Relaxed structures from a DFT study of the reaction Sn* + 2 BCl3(g) → [2 B in Sn's place, with 2 Cl adsorbed]* + SnCl4(g) at a top Sn atom (originally bonded to 5 O) on bare rutile SnO2(110)

They can include metastable forms and reference structures, such as a clean host or a free molecule. Learned potentials proposed many of the starting structures, and made any amorphous part.

A slab (B2Cl2O96Sn47), relaxed in r2SCAN+rVV10 with the first 72 atoms held:
147
Lattice="11.7086 0 0 4.0184 10.9974 0 0 0 32.5" pbc="T T F"
O 7.163 0.916 6
O 9.784 2.749 6
O 12.405 4.582 6
O 3.318 6.415 6
O 5.939 8.248 6
O 8.56 10.081 6
Sn 5.852 0 7.164
Sn 8.473 1.833 7.164
Sn 11.095 3.666 7.164
Sn 13.716 5.498 7.164
Sn 4.628 7.331 7.164
Sn 7.25 9.164 7.164
O 9.682 0.104 7.285
O 4.644 1.728 7.286
O 12.303 1.937 7.285
O 7.265 3.561 7.286
O 3.216 3.77 7.285
O 9.886 5.394 7.286
O 5.837 5.603 7.285
O 12.507 7.226 7.286
O 8.458 7.436 7.285
O 3.42 9.059 7.286
O 11.079 9.269 7.285
O 6.041 10.892 7.286
Sn 11.706 0 7.57
Sn 2.619 1.833 7.57
Sn 5.24 3.666 7.57
Sn 7.861 5.498 7.57
Sn 10.482 7.331 7.57
Sn 13.104 9.164 7.57
O 7.163 0.916 8.616
O 9.784 2.749 8.616
O 12.405 4.582 8.616
O 3.318 6.415 8.616
O 5.939 8.248 8.616
O 8.56 10.08 8.616
O 11.706 0 9.556
O 2.619 1.833 9.556
O 5.24 3.666 9.556
O 7.861 5.499 9.556
O 10.482 7.332 9.556
O 13.103 9.165 9.556
Sn 7.163 0.916 10.634
Sn 9.784 2.749 10.634
Sn 12.405 4.582 10.634
Sn 3.317 6.415 10.634
Sn 5.939 8.248 10.634
Sn 8.56 10.081 10.634
O 9.226 0.756 10.745
O 5.099 1.077 10.744
O 11.847 2.589 10.745
O 7.72 2.91 10.744
O 2.76 4.421 10.745
O 10.341 4.743 10.744
O 5.381 6.254 10.745
O 12.962 6.576 10.744
O 8.002 8.087 10.745
O 3.875 8.409 10.744
O 10.623 9.92 10.745
O 6.496 10.242 10.744
Sn 1.308 0.916 10.898
Sn 3.929 2.749 10.898
Sn 6.551 4.582 10.898
Sn 9.172 6.415 10.898
Sn 11.793 8.248 10.898
Sn 14.414 10.081 10.898
O 11.706 0 12.166
O 2.619 1.833 12.166
O 5.24 3.666 12.166
O 7.861 5.498 12.166
O 10.482 7.331 12.166
O 13.104 9.164 12.166
O 7.188 0.935 12.722
O 5.913 8.23 12.722
O 8.561 10.079 12.708
O 9.78 2.774 12.755
O 12.388 4.607 12.773
O 3.296 6.427 12.755
Sn 5.858 0.015 13.964
Sn 7.233 9.164 13.964
O 9.648 0.176 14.127
O 4.693 1.677 14.094
Sn 8.486 1.852 14.05
O 12.274 1.993 14.125
O 7.302 3.515 14.142
Sn 11.09 3.663 14.05
O 3.173 3.816 14.125
Sn 2.01 5.502 14.05
O 5.781 5.66 14.127
Sn 4.606 7.326 14.05
O 8.404 7.493 14.099
O 3.45 9.009 14.142
O 11.044 9.34 14.099
O 6.072 10.828 14.094
Sn 11.706 0.008 14.243
Sn 2.635 1.81 14.216
Sn 5.233 3.669 14.243
O 9.944 5.369 14.212
Sn 7.853 5.501 14.213
O 12.511 7.164 14.212
Sn 10.457 7.368 14.238
Sn 13.104 9.173 14.213
O 7.148 0.91 15.328
O 5.95 8.26 15.328
O 8.555 10.088 15.305
O 9.794 2.814 15.43
O 12.5 4.447 15.433
O 3.254 6.428 15.43
O 11.717 0.028 16.247
O 2.709 1.704 16.213
O 5.21 3.666 16.247
O 7.799 5.538 16.208
O 13.088 9.237 16.208
O 10.301 7.591 16.26
B 12.919 3.847 16.621
O 12.105 2.855 17.173
O 2.421 4.27 17.172
Sn 7.188 1.015 17.315
Sn 5.838 8.257 17.315
Sn 8.487 10.184 17.282
O 10.574 4.999 17.443
O 12.643 6.446 17.442
O 9.198 0.859 17.471
O 7.764 2.949 17.515
Sn 9.911 2.871 17.468
Sn 3.159 6.338 17.468
O 5.294 6.317 17.472
O 3.824 8.381 17.516
O 5.153 1.087 17.566
Sn 8.993 6.491 17.561
Sn 11.783 8.444 17.562
O 6.468 10.194 17.567
Sn 1.308 0.962 17.673
Sn 3.886 2.766 17.673
Sn 6.485 4.604 17.702
O 7.927 8.228 17.68
O 10.518 10.04 17.68
Sn 14.417 10.15 17.701
B 11.429 5.98 17.924
O 10.74 6.966 18.678
O 11.668 0.14 18.845
O 5.123 3.749 18.846
O 7.823 5.564 18.824
O 13.056 9.225 18.825
O 2.66 1.774 18.85
Cl 10.179 2.959 19.759
Cl 2.982 6.113 19.759

A slab (B2Cl2O96Sn47), relaxed in r2SCAN+rVV10 with the first 72 atoms held:
147
Lattice="11.7086 0 0 4.0184 10.9974 0 0 0 32.5" pbc="T T F"
O 7.163 0.916 6
O 9.784 2.749 6
O 12.405 4.582 6
O 3.318 6.415 6
O 5.939 8.248 6
O 8.56 10.081 6
Sn 5.852 0 7.164
Sn 8.473 1.833 7.164
Sn 11.095 3.666 7.164
Sn 13.716 5.498 7.164
Sn 4.628 7.331 7.164
Sn 7.25 9.164 7.164
O 9.682 0.104 7.285
O 4.644 1.728 7.286
O 12.303 1.937 7.285
O 7.265 3.561 7.286
O 3.216 3.77 7.285
O 9.886 5.394 7.286
O 5.837 5.603 7.285
O 12.507 7.226 7.286
O 8.458 7.436 7.285
O 3.42 9.059 7.286
O 11.079 9.269 7.285
O 6.041 10.892 7.286
Sn 11.706 0 7.57
Sn 2.619 1.833 7.57
Sn 5.24 3.666 7.57
Sn 7.861 5.498 7.57
Sn 10.482 7.331 7.57
Sn 13.104 9.164 7.57
O 7.163 0.916 8.616
O 9.784 2.749 8.616
O 12.405 4.582 8.616
O 3.318 6.415 8.616
O 5.939 8.248 8.616
O 8.56 10.08 8.616
O 11.706 0 9.556
O 2.619 1.833 9.556
O 5.24 3.666 9.556
O 7.861 5.499 9.556
O 10.482 7.332 9.556
O 13.103 9.165 9.556
Sn 7.163 0.916 10.634
Sn 9.784 2.749 10.634
Sn 12.405 4.582 10.634
Sn 3.317 6.415 10.634
Sn 5.939 8.248 10.634
Sn 8.56 10.081 10.634
O 9.226 0.756 10.745
O 5.099 1.077 10.744
O 11.847 2.589 10.745
O 7.72 2.91 10.744
O 2.76 4.421 10.745
O 10.341 4.743 10.744
O 5.381 6.254 10.745
O 12.962 6.576 10.744
O 8.002 8.087 10.745
O 3.875 8.409 10.744
O 10.623 9.92 10.745
O 6.496 10.242 10.744
Sn 1.308 0.916 10.898
Sn 3.929 2.749 10.898
Sn 6.551 4.582 10.898
Sn 9.172 6.415 10.898
Sn 11.793 8.248 10.898
Sn 14.414 10.081 10.898
O 11.706 0 12.166
O 2.619 1.833 12.166
O 5.24 3.666 12.166
O 7.861 5.498 12.166
O 10.482 7.331 12.166
O 13.104 9.164 12.166
O 7.197 0.931 12.724
O 5.918 8.228 12.72
O 8.57 10.071 12.707
O 9.801 2.772 12.769
O 12.385 4.597 12.769
O 3.288 6.425 12.759
Sn 5.862 0.015 13.959
Sn 4.604 7.328 14.041
Sn 7.235 9.172 13.958
O 9.638 0.156 14.144
O 4.694 1.672 14.089
Sn 8.501 1.852 14.051
O 12.279 1.99 14.142
O 7.313 3.515 14.132
Sn 11.107 3.667 14.1
O 3.191 3.813 14.12
Sn 2.006 5.484 14.062
O 5.777 5.66 14.12
O 8.409 7.499 14.124
O 3.449 9.011 14.145
O 11.038 9.332 14.125
O 6.072 10.832 14.085
Sn 11.704 0.01 14.239
Sn 2.63 1.823 14.224
Sn 5.245 3.66 14.236
O 9.928 5.363 14.218
Sn 7.846 5.502 14.209
O 12.512 7.164 14.195
Sn 10.463 7.351 14.223
Sn 13.104 9.159 14.212
O 7.139 0.914 15.329
O 5.952 8.279 15.318
O 8.555 10.099 15.31
O 12.481 4.52 15.425
O 3.258 6.458 15.434
O 9.794 2.77 15.453
O 11.692 0.041 16.243
O 2.74 1.645 16.216
O 5.27 3.636 16.239
O 7.749 5.551 16.201
O 13.067 9.137 16.223
O 10.339 7.509 16.268
B 12.819 4.236 16.854
O 2.588 4.306 17.043
Sn 7.171 1.01 17.31
O 12.088 2.99 17.258
Sn 5.846 8.333 17.3
Sn 8.426 10.282 17.274
O 5.393 6.36 17.435
O 9.159 0.787 17.474
Sn 9.91 2.794 17.511
O 10.162 4.882 17.549
Sn 3.379 6.231 17.462
O 3.854 8.376 17.525
O 5.16 1.128 17.632
Sn 3.868 2.787 17.637
O 7.755 2.921 17.583
O 12.46 5.449 17.644
Sn 8.891 6.534 17.551
Sn 11.688 8.437 17.559
O 6.43 10.256 17.603
Sn 1.252 1.066 17.653
Sn 6.505 4.587 17.705
O 7.928 8.305 17.661
O 10.465 10.038 17.677
Sn 14.406 10.099 17.693
B 11.204 5.656 18.017
O 10.792 6.855 18.626
O 11.616 0.18 18.81
O 2.64 1.818 18.837
O 5.009 3.907 18.8
O 13.03 9.111 18.803
O 7.717 5.67 18.855
Cl 2.849 6.303 19.702
Cl 10.108 2.813 19.83

A slab (B2Cl2O96Sn47), relaxed in r2SCAN+rVV10 with the first 72 atoms held:
147
Lattice="11.7086 0 0 4.0184 10.9974 0 0 0 32.5" pbc="T T F"
O 7.163 0.916 6
O 9.784 2.749 6
O 12.405 4.582 6
O 3.318 6.415 6
O 5.939 8.248 6
O 8.56 10.081 6
Sn 5.852 0 7.164
Sn 8.473 1.833 7.164
Sn 11.095 3.666 7.164
Sn 13.716 5.498 7.164
Sn 4.628 7.331 7.164
Sn 7.25 9.164 7.164
O 9.682 0.104 7.285
O 4.644 1.728 7.286
O 12.303 1.937 7.285
O 7.265 3.561 7.286
O 3.216 3.77 7.285
O 9.886 5.394 7.286
O 5.837 5.603 7.285
O 12.507 7.226 7.286
O 8.458 7.436 7.285
O 3.42 9.059 7.286
O 11.079 9.269 7.285
O 6.041 10.892 7.286
Sn 11.706 0 7.57
Sn 2.619 1.833 7.57
Sn 5.24 3.666 7.57
Sn 7.861 5.498 7.57
Sn 10.482 7.331 7.57
Sn 13.104 9.164 7.57
O 7.163 0.916 8.616
O 9.784 2.749 8.616
O 12.405 4.582 8.616
O 3.318 6.415 8.616
O 5.939 8.248 8.616
O 8.56 10.08 8.616
O 11.706 0 9.556
O 2.619 1.833 9.556
O 5.24 3.666 9.556
O 7.861 5.499 9.556
O 10.482 7.332 9.556
O 13.103 9.165 9.556
Sn 7.163 0.916 10.634
Sn 9.784 2.749 10.634
Sn 12.405 4.582 10.634
Sn 3.317 6.415 10.634
Sn 5.939 8.248 10.634
Sn 8.56 10.081 10.634
O 9.226 0.756 10.745
O 5.099 1.077 10.744
O 11.847 2.589 10.745
O 7.72 2.91 10.744
O 2.76 4.421 10.745
O 10.341 4.743 10.744
O 5.381 6.254 10.745
O 12.962 6.576 10.744
O 8.002 8.087 10.745
O 3.875 8.409 10.744
O 10.623 9.92 10.745
O 6.496 10.242 10.744
Sn 1.308 0.916 10.898
Sn 3.929 2.749 10.898
Sn 6.551 4.582 10.898
Sn 9.172 6.415 10.898
Sn 11.793 8.248 10.898
Sn 14.414 10.081 10.898
O 11.706 0 12.166
O 2.619 1.833 12.166
O 5.24 3.666 12.166
O 7.861 5.498 12.166
O 10.482 7.331 12.166
O 13.104 9.164 12.166
O 7.196 0.905 12.747
O 5.91 8.209 12.716
O 8.595 10.077 12.708
O 9.77 2.716 12.759
O 12.423 4.592 12.774
O 3.327 6.416 12.765
Sn 7.25 9.159 13.924
Sn 5.871 0.007 14.024
Sn 11.086 3.64 14.012
O 6.076 10.832 14.043
O 4.688 1.675 14.062
Sn 8.462 1.822 14.114
O 12.288 1.996 14.13
O 7.318 3.517 14.14
O 9.941 5.323 14.103
Sn 2.039 5.512 14.07
Sn 4.621 7.309 14.091
O 8.422 7.484 14.12
O 9.652 0.149 14.171
Sn 2.644 1.8 14.187
Sn 5.257 3.646 14.223
O 3.181 3.807 14.176
Sn 7.884 5.492 14.239
O 5.818 5.644 14.19
O 12.544 7.167 14.182
Sn 10.477 7.308 14.222
O 3.441 8.995 14.179
Sn 13.095 9.163 14.24
O 11.033 9.301 14.176
Sn 4.03 10.99 14.205
O 5.954 8.336 15.286
O 8.497 10.114 15.299
O 7.07 0.961 15.401
O 9.811 2.77 15.427
O 12.403 4.591 15.43
O 3.331 6.361 15.474
O 0.06 0.054 16.203
O 2.718 1.682 16.18
O 5.275 3.576 16.238
O 10.414 7.207 16.237
O 7.973 5.485 16.263
O 13.041 9.178 16.269
B 12.833 3.931 16.565
O 12.08 2.881 17.021
O 2.346 4.255 17.128
O 9.069 0.666 17.187
O 5.439 6.428 17.274
Sn 5.883 8.373 17.27
Sn 8.483 10.18 17.281
Sn 9.974 2.445 17.44
O 10.495 9.96 17.423
Sn 7.093 0.976 17.51
Sn 11.644 8.248 17.514
Sn 14.398 10.158 17.545
Sn 1.291 1.048 17.597
O 5.045 1.086 17.639
Sn 3.829 2.742 17.596
O 7.77 2.907 17.551
Sn 6.553 4.623 17.579
Sn 3.485 5.949 17.557
O 7.905 8.248 17.558
O 3.994 8.677 17.594
O 6.472 10.298 17.688
Sn 9.03 6.523 17.768
O 13.144 6.836 17.756
O 11.192 0.854 18.528
O 4.647 4.341 18.52
O 2.54 1.917 18.84
O 10.414 7.417 18.84
B 13.784 7.56 18.783
Cl 10.349 4.272 18.877
O 7.636 5.659 18.87
O 13.287 8.877 18.891
O 3.129 6.9 19.312
Cl 7.36 0.781 19.857

A slab (B2Cl2O96Sn47), relaxed in r2SCAN+rVV10 with the first 72 atoms held:
147
Lattice="11.7086 0 0 4.0184 10.9974 0 0 0 32.5" pbc="T T F"
O 7.163 0.916 6
O 9.784 2.749 6
O 12.405 4.582 6
O 3.318 6.415 6
O 5.939 8.248 6
O 8.56 10.081 6
Sn 5.852 0 7.164
Sn 8.473 1.833 7.164
Sn 11.095 3.666 7.164
Sn 13.716 5.498 7.164
Sn 4.628 7.331 7.164
Sn 7.25 9.164 7.164
O 9.682 0.104 7.285
O 4.644 1.728 7.286
O 12.303 1.937 7.285
O 7.265 3.561 7.286
O 3.216 3.77 7.285
O 9.886 5.394 7.286
O 5.837 5.603 7.285
O 12.507 7.226 7.286
O 8.458 7.436 7.285
O 3.42 9.059 7.286
O 11.079 9.269 7.285
O 6.041 10.892 7.286
Sn 11.706 0 7.57
Sn 2.619 1.833 7.57
Sn 5.24 3.666 7.57
Sn 7.861 5.498 7.57
Sn 10.482 7.331 7.57
Sn 13.104 9.164 7.57
O 7.163 0.916 8.616
O 9.784 2.749 8.616
O 12.405 4.582 8.616
O 3.318 6.415 8.616
O 5.939 8.248 8.616
O 8.56 10.08 8.616
O 11.706 0 9.556
O 2.619 1.833 9.556
O 5.24 3.666 9.556
O 7.861 5.499 9.556
O 10.482 7.332 9.556
O 13.103 9.165 9.556
Sn 7.163 0.916 10.634
Sn 9.784 2.749 10.634
Sn 12.405 4.582 10.634
Sn 3.317 6.415 10.634
Sn 5.939 8.248 10.634
Sn 8.56 10.081 10.634
O 9.226 0.756 10.745
O 5.099 1.077 10.744
O 11.847 2.589 10.745
O 7.72 2.91 10.744
O 2.76 4.421 10.745
O 10.341 4.743 10.744
O 5.381 6.254 10.745
O 12.962 6.576 10.744
O 8.002 8.087 10.745
O 3.875 8.409 10.744
O 10.623 9.92 10.745
O 6.496 10.242 10.744
Sn 1.308 0.916 10.898
Sn 3.929 2.749 10.898
Sn 6.551 4.582 10.898
Sn 9.172 6.415 10.898
Sn 11.793 8.248 10.898
Sn 14.414 10.081 10.898
O 11.706 0 12.166
O 2.619 1.833 12.166
O 5.24 3.666 12.166
O 7.861 5.498 12.166
O 10.482 7.331 12.166
O 13.104 9.164 12.166
O 9.773 2.743 12.734
O 5.917 8.208 12.718
O 8.601 10.083 12.717
O 7.178 0.91 12.752
O 12.428 4.608 12.751
O 3.3 6.415 12.784
Sn 7.243 9.174 13.926
Sn 11.112 3.665 13.982
Sn 5.873 0.018 14.051
O 4.687 1.671 14.108
Sn 8.466 1.824 14.064
O 12.264 1.984 14.124
O 7.312 3.514 14.12
O 3.193 3.807 14.139
Sn 2.023 5.487 14.111
Sn 4.611 7.316 14.079
O 8.414 7.495 14.137
O 6.071 10.836 14.055
O 9.646 0.154 14.16
Sn 2.619 1.818 14.207
Sn 5.253 3.652 14.218
O 9.941 5.359 14.156
Sn 7.868 5.497 14.203
O 5.802 5.655 14.16
O 12.52 7.159 14.212
Sn 10.468 7.341 14.232
O 3.449 9 14.152
Sn 13.108 9.156 14.224
O 11.04 9.318 14.171
Sn 4.021 10.992 14.241
O 9.782 2.834 15.324
O 5.949 8.34 15.3
O 8.519 10.094 15.308
O 7.158 0.923 15.448
O 12.416 4.501 15.4
O 3.296 6.411 15.495
O 2.661 1.661 16.195
O 5.282 3.621 16.219
O 7.89 5.499 16.209
O 13.09 9.136 16.237
O 0.02 0.009 16.253
O 10.361 7.402 16.298
B 12.723 4.25 16.828
O 2.47 4.272 17.025
Sn 9.867 2.822 17.295
O 11.967 2.974 17.263
O 5.489 6.435 17.266
Sn 5.83 8.415 17.281
Sn 8.438 10.287 17.274
O 9.258 0.893 17.424
O 5.1 1.16 17.534
O 7.796 3.003 17.533
Sn 3.54 6.018 17.547
Sn 7.186 1.004 17.556
Sn 3.814 2.778 17.553
Sn 6.512 4.637 17.613
O 12.324 5.428 17.609
Sn 8.881 6.558 17.626
O 7.911 8.32 17.648
O 3.891 8.413 17.636
Sn 11.695 8.418 17.554
O 10.431 9.986 17.58
Sn 1.232 1.069 17.665
Sn 14.421 10.11 17.715
O 6.451 10.309 17.655
O 10.067 4.735 18.011
B 11.144 5.597 18.173
O 4.707 4.319 18.541
O 10.753 6.849 18.689
O 11.555 0.294 18.84
O 2.583 1.92 18.827
O 12.962 9.23 18.801
O 7.615 5.719 18.869
Cl 2.639 6.444 19.631
Cl 7.161 1.052 19.909

A slab (B2Cl2O96Sn47), relaxed in r2SCAN+rVV10 with the first 72 atoms held:
147
Lattice="11.7086 0 0 4.0184 10.9974 0 0 0 32.5" pbc="T T F"
O 7.163 0.916 6
O 9.784 2.749 6
O 12.405 4.582 6
O 3.318 6.415 6
O 5.939 8.248 6
O 8.56 10.081 6
Sn 5.852 0 7.164
Sn 8.473 1.833 7.164
Sn 11.095 3.666 7.164
Sn 13.716 5.498 7.164
Sn 4.628 7.331 7.164
Sn 7.25 9.164 7.164
O 9.682 0.104 7.285
O 4.644 1.728 7.286
O 12.303 1.937 7.285
O 7.265 3.561 7.286
O 3.216 3.77 7.285
O 9.886 5.394 7.286
O 5.837 5.603 7.285
O 12.507 7.226 7.286
O 8.458 7.436 7.285
O 3.42 9.059 7.286
O 11.079 9.269 7.285
O 6.041 10.892 7.286
Sn 11.706 0 7.57
Sn 2.619 1.833 7.57
Sn 5.24 3.666 7.57
Sn 7.861 5.498 7.57
Sn 10.482 7.331 7.57
Sn 13.104 9.164 7.57
O 7.163 0.916 8.616
O 9.784 2.749 8.616
O 12.405 4.582 8.616
O 3.318 6.415 8.616
O 5.939 8.248 8.616
O 8.56 10.08 8.616
O 11.706 0 9.556
O 2.619 1.833 9.556
O 5.24 3.666 9.556
O 7.861 5.499 9.556
O 10.482 7.332 9.556
O 13.103 9.165 9.556
Sn 7.163 0.916 10.634
Sn 9.784 2.749 10.634
Sn 12.405 4.582 10.634
Sn 3.317 6.415 10.634
Sn 5.939 8.248 10.634
Sn 8.56 10.081 10.634
O 9.226 0.756 10.745
O 5.099 1.077 10.744
O 11.847 2.589 10.745
O 7.72 2.91 10.744
O 2.76 4.421 10.745
O 10.341 4.743 10.744
O 5.381 6.254 10.745
O 12.962 6.576 10.744
O 8.002 8.087 10.745
O 3.875 8.409 10.744
O 10.623 9.92 10.745
O 6.496 10.242 10.744
Sn 1.308 0.916 10.898
Sn 3.929 2.749 10.898
Sn 6.551 4.582 10.898
Sn 9.172 6.415 10.898
Sn 11.793 8.248 10.898
Sn 14.414 10.081 10.898
O 11.706 0 12.166
O 2.619 1.833 12.166
O 5.24 3.666 12.166
O 7.861 5.498 12.166
O 10.482 7.331 12.166
O 13.104 9.164 12.166
O 7.184 0.934 12.749
O 9.757 2.737 12.745
O 3.3 6.424 12.739
O 5.92 8.245 12.72
O 8.586 10.106 12.721
O 12.371 4.595 12.767
Sn 5.88 0.026 14.034
Sn 13.71 5.489 14.017
Sn 4.616 7.333 14.019
Sn 7.258 9.169 13.957
Sn 8.464 1.837 14.107
O 12.279 1.989 14.121
Sn 11.053 3.648 14.051
O 3.153 3.809 14.111
O 9.928 5.358 14.136
O 5.79 5.679 14.113
O 8.417 7.502 14.106
O 11.058 9.327 14.125
O 6.082 10.828 14.062
Sn 0.008 0.006 14.207
O 9.656 0.144 14.179
O 4.694 1.7 14.152
Sn 2.631 1.802 14.212
O 7.271 3.526 14.194
Sn 5.225 3.689 14.207
O 12.553 7.163 14.204
Sn 10.475 7.339 14.225
O 3.443 8.995 14.167
Sn 13.1 9.169 14.229
Sn 7.862 5.508 14.258
O 5.917 8.312 15.334
O 8.549 10.08 15.312
O 7.143 0.915 15.417
O 9.785 2.749 15.379
O 12.463 4.471 15.428
O 3.321 6.372 15.4
O 2.691 1.664 16.216
O 4.991 3.92 16.223
O 7.793 5.652 16.249
O 10.486 7.457 16.223
O 4.147 10.961 16.207
O 13.124 9.194 16.289
B 12.787 3.819 16.614
O 12.03 2.781 17.109
O 2.294 4.132 17.211
O 10.352 4.839 17.204
Sn 3.738 5.542 17.197
Sn 5.994 8.33 17.315
Sn 8.587 10.103 17.294
O 9.207 0.932 17.356
O 5.117 1.061 17.438
O 7.656 2.998 17.403
Sn 7.186 1.024 17.519
Sn 9.843 2.985 17.467
O 5.493 6.448 17.537
O 10.61 10.009 17.532
Sn 14.442 10.373 17.545
O 8.038 8.181 17.62
Sn 11.745 8.346 17.576
Sn 1.32 0.994 17.703
Sn 3.872 2.618 17.654
Sn 6.654 4.705 17.714
Sn 9.284 6.397 17.718
O 6.552 10.227 17.653
O 3.967 8.602 17.862
O 2.608 6.644 18.387
B 14.55 7.952 18.396
O 4.756 4.209 18.588
O 13.516 8.852 18.721
O 11.611 0.264 18.828
O 10.684 7.342 18.843
O 2.661 1.776 18.918
O 7.902 5.598 18.925
Cl 10.092 2.899 19.775
Cl 7.062 0.974 19.872
